Relaxed structures: P63/mmc V2AlC(0001) on F-43m GaN(110)

10 cells of V2AlC(0001) on 5 of GaN(110), with [14-50] along [1-11]; the film is strained by +4.5% and −4.8% in the plane and +0.2% along its normal. The learned potential PET-MAD placed the film on the substrate, for up to three pairs of terminations. DFT then relaxed up to 6 Å on each side of the interface, with the rest of the substrate held and the rest of the film rigid, and the same atoms of each slab alone.

The interface (20 Al, 20 C, 60 Ga, 60 N and 40 V atoms), relaxed in r2SCAN+rVV10:
200
Lattice="-6.359 4.4965 0 -3.1795 -8.993 0 0 0 44.8" pbc="T T F"
N -6.356 -5.631 7.205
N -3.177 -5.631 7.205
N -6.356 -1.135 7.205
N -3.177 -1.135 7.205
N -6.356 3.362 7.205
Ga -4.767 -6.527 7.433
Ga -7.947 -2.031 7.433
Ga -4.767 -2.031 7.433
Ga -1.588 -2.031 7.433
Ga -4.767 2.466 7.433
Ga -3.178 -8.978 8.762
Ga -6.357 -4.481 8.762
Ga -3.178 -4.481 8.762
N -7.947 -3.381 8.803
N -4.768 -3.381 8.803
N -1.588 -3.381 8.803
Ga -6.357 0.015 8.762
Ga -3.178 0.015 8.762
N -4.768 1.116 8.803
N -1.588 1.116 8.803
Ga -4.768 -6.735 10.414
N -6.358 -5.611 10.387
N -3.179 -5.611 10.387
Ga -7.948 -2.239 10.414
Ga -4.768 -2.239 10.414
Ga -1.589 -2.239 10.414
N -6.358 -1.115 10.387
N -3.179 -1.115 10.387
Ga -4.768 2.258 10.414
N -6.358 3.382 10.387
Ga -6.359 -4.497 11.98
Ga -3.18 -4.497 11.98
N -7.949 -3.372 11.98
N -4.769 -3.372 11.98
N -1.59 -3.372 11.98
Ga -6.359 0 11.98
Ga -3.18 0 11.98
Ga 0 0 11.98
N -4.769 1.124 11.98
N -1.59 1.124 11.98
Ga -4.769 -6.745 13.57
N -6.359 -5.621 13.57
N -3.18 -5.621 13.57
Ga -7.949 -2.248 13.57
Ga -4.769 -2.248 13.57
Ga -1.59 -2.248 13.57
N -6.359 -1.124 13.57
N -3.18 -1.124 13.57
Ga -4.769 2.248 13.57
N -6.359 3.372 13.57
Ga -6.359 -4.497 15.16
Ga -3.18 -4.497 15.16
N -7.949 -3.372 15.16
N -4.769 -3.372 15.16
N -1.59 -3.372 15.16
Ga -6.359 0 15.16
Ga -3.18 0 15.16
Ga 0 0 15.16
N -4.769 1.124 15.16
N -1.59 1.124 15.16
Ga -4.769 -6.745 16.75
N -6.359 -5.621 16.75
N -3.18 -5.621 16.75
Ga -7.949 -2.248 16.75
Ga -4.769 -2.248 16.75
Ga -1.59 -2.248 16.75
N -6.359 -1.124 16.75
N -3.18 -1.124 16.75
Ga -4.769 2.248 16.75
N -6.359 3.372 16.75
Ga -6.359 -4.497 18.339
Ga -3.18 -4.497 18.339
N -7.949 -3.372 18.339
N -4.769 -3.372 18.339
N -1.59 -3.372 18.339
Ga -6.359 0 18.339
Ga -3.18 0 18.339
Ga 0 0 18.339
N -4.769 1.124 18.339
N -1.59 1.124 18.339
Ga -4.758 -6.747 19.925
N -6.343 -5.623 19.919
N -3.188 -5.602 19.922
Ga -1.596 -2.251 19.93
Ga -7.958 -2.237 19.902
N -6.366 -1.117 19.918
N -3.187 -1.136 19.911
N -6.353 3.337 19.896
Ga -4.783 -2.245 19.959
Ga -4.75 2.24 19.951
N -7.959 -3.41 21.436
Ga -6.348 -4.495 21.505
Ga -3.215 -4.442 21.492
N -1.604 -3.365 21.534
Ga -6.36 0.042 21.478
Ga -3.166 -0.011 21.485
N -1.564 1.074 21.483
Ga -6.348 4.434 21.479
N -4.792 -3.306 21.628
N -4.749 1.111 21.566
N -6.335 -5.702 23.008
N -3.215 -5.642 22.98
Ga -7.966 -2.234 22.957
N -6.412 -1.07 23.025
N -6.344 3.274 23.041
Ga -4.756 -6.819 23.066
N -3.119 -1.109 23.058
Ga -1.592 -2.329 23.193
Ga -4.739 2.18 23.243
Ga -4.776 -2.108 23.291
Ga -9.294 -4.543 24.537
N -7.807 -3.326 24.46
Ga -6.355 -4.612 24.587
Ga -3.469 -4.808 24.661
Ga -6.785 -0.321 24.723
Ga -2.787 -0.188 24.683
N -4.565 -7.799 24.76
N -1.796 -3.321 24.944
N -4.65 1.754 25.177
N -4.685 -2.365 25.267
V -4.5 -6.631 26.522
V -8.019 -3.054 26.477
V -3.031 -2.133 26.486
V -6.347 1.455 26.527
V -7.497 -5.827 26.606
V -5.095 -3.92 26.59
V -2.2 -4.734 26.686
V -5.692 -1.288 26.655
V -0.804 -0.205 26.684
V -3.703 0.713 26.722
C -2.823 -6.333 27.637
C -1.26 -1.819 27.643
C -5.723 -5.46 27.673
C -8.596 -4.504 27.694
C -3.456 -3.62 27.745
C -6.365 -2.767 27.676
C -4.108 -0.919 27.763
C -6.917 -0.013 27.769
C -1.969 0.919 27.764
C -4.796 1.799 27.893
V -3.399 -7.811 28.841
V -4.028 -5.161 28.817
V -6.899 -4.254 28.801
V -1.778 -3.305 28.843
V -7.528 -1.563 28.81
V -2.444 -0.666 28.83
V -4.655 -2.475 28.861
V -5.311 0.24 28.891
V -3.058 2.091 28.896
V -5.987 2.994 28.851
Al -4.603 -6.689 31.006
Al -7.465 -5.79 31.006
Al -2.377 -4.891 31.006
Al -5.239 -3.991 31.006
Al -8.101 -3.092 31.006
Al -3.013 -2.193 31.006
Al -5.875 -1.293 31.006
Al -0.788 -0.394 31.006
Al -3.649 0.505 31.006
Al -6.511 1.404 31.006
V -3.41 -7.861 33.159
V -4.046 -5.163 33.159
V -6.907 -4.264 33.159
V -1.82 -3.365 33.159
V -4.682 -2.465 33.159
V -7.543 -1.566 33.159
V -2.456 -0.667 33.159
V -5.318 0.232 33.159
V -3.092 2.031 33.159
V -5.954 2.93 33.159
C -2.873 -6.349 34.294
C -5.734 -5.45 34.294
C -8.596 -4.551 34.294
C -3.508 -3.651 34.294
C -6.37 -2.752 34.294
C -1.283 -1.853 34.294
C -4.144 -0.953 34.294
C -7.006 -0.054 34.294
C -1.919 0.845 34.294
C -4.78 1.745 34.294
V -4.56 -6.635 35.416
V -7.422 -5.736 35.416
V -2.335 -4.836 35.416
V -5.196 -3.937 35.416
V -8.058 -3.038 35.416
V -2.971 -2.138 35.416
V -5.832 -1.239 35.416
V -0.745 -0.34 35.416
V -3.607 0.56 35.416
V -6.468 1.459 35.416
Al -3.371 -7.806 37.621
Al -4.007 -5.108 37.621
Al -6.868 -4.209 37.621
Al -1.781 -3.31 37.621
Al -4.643 -2.41 37.621
Al -7.504 -1.511 37.621
Al -2.417 -0.612 37.621
Al -5.279 0.288 37.621
Al -3.053 2.086 37.621
Al -5.914 2.986 37.621

The strained slab of P63/mmc V2AlC(0001) alone (20 Al, 20 C and 40 V atoms), relaxed in r2SCAN+rVV10:
80
Lattice="-6.359 4.4965 0 -3.1795 -8.993 0 0 0 24" pbc="T T F"
V -4.511 -6.552 6.506
V -7.372 -5.652 6.506
V -2.285 -4.753 6.506
V -5.147 -3.854 6.506
V -8.008 -2.954 6.506
V -2.921 -2.055 6.506
V -5.782 -1.156 6.506
V -0.695 -0.256 6.506
V -3.557 0.643 6.506
V -6.418 1.542 6.506
C -2.834 -6.284 7.559
C -5.695 -5.385 7.559
C -8.557 -4.486 7.559
C -3.47 -3.587 7.559
C -6.331 -2.687 7.559
C -1.244 -1.788 7.559
C -4.105 -0.889 7.559
C -6.967 0.011 7.559
C -1.88 0.91 7.559
C -4.741 1.809 7.559
V -3.376 -7.808 8.712
V -4.011 -5.11 8.712
V -6.873 -4.211 8.712
V -1.786 -3.311 8.712
V -4.647 -2.412 8.712
V -7.509 -1.513 8.712
V -2.422 -0.613 8.712
V -5.283 0.286 8.712
V -3.058 2.085 8.712
V -5.919 2.984 8.712
Al -4.58 -6.657 10.877
Al -7.441 -5.758 10.877
Al -2.354 -4.858 10.877
Al -5.215 -3.959 10.877
Al -8.077 -3.06 10.877
Al -2.99 -2.16 10.877
Al -5.851 -1.261 10.877
Al -0.764 -0.362 10.877
Al -3.626 0.538 10.877
Al -6.487 1.437 10.877
V -3.386 -7.829 13.03
V -4.022 -5.131 13.03
V -6.884 -4.232 13.03
V -1.797 -3.332 13.03
V -4.658 -2.433 13.03
V -7.52 -1.534 13.03
V -2.433 -0.634 13.03
V -5.294 0.265 13.03
V -3.068 2.063 13.03
V -5.93 2.963 13.03
C -2.849 -6.317 14.165
C -5.711 -5.417 14.165
C -8.572 -4.518 14.165
C -3.485 -3.619 14.165
C -6.346 -2.72 14.165
C -1.259 -1.82 14.165
C -4.121 -0.921 14.165
C -6.982 -0.022 14.165
C -1.895 0.878 14.165
C -4.757 1.777 14.165
V -4.537 -6.602 15.286
V -7.398 -5.703 15.286
V -2.311 -4.804 15.286
V -5.173 -3.905 15.286
V -8.034 -3.005 15.286
V -2.947 -2.106 15.286
V -5.809 -1.207 15.286
V -0.721 -0.307 15.286
V -3.583 0.592 15.286
V -6.445 1.491 15.286
Al -3.347 -7.774 17.491
Al -3.983 -5.076 17.491
Al -6.845 -4.176 17.491
Al -1.757 -3.277 17.491
Al -4.619 -2.378 17.491
Al -7.481 -1.479 17.491
Al -2.393 -0.579 17.491
Al -5.255 0.32 17.491
Al -3.029 2.119 17.491
Al -5.891 3.018 17.491
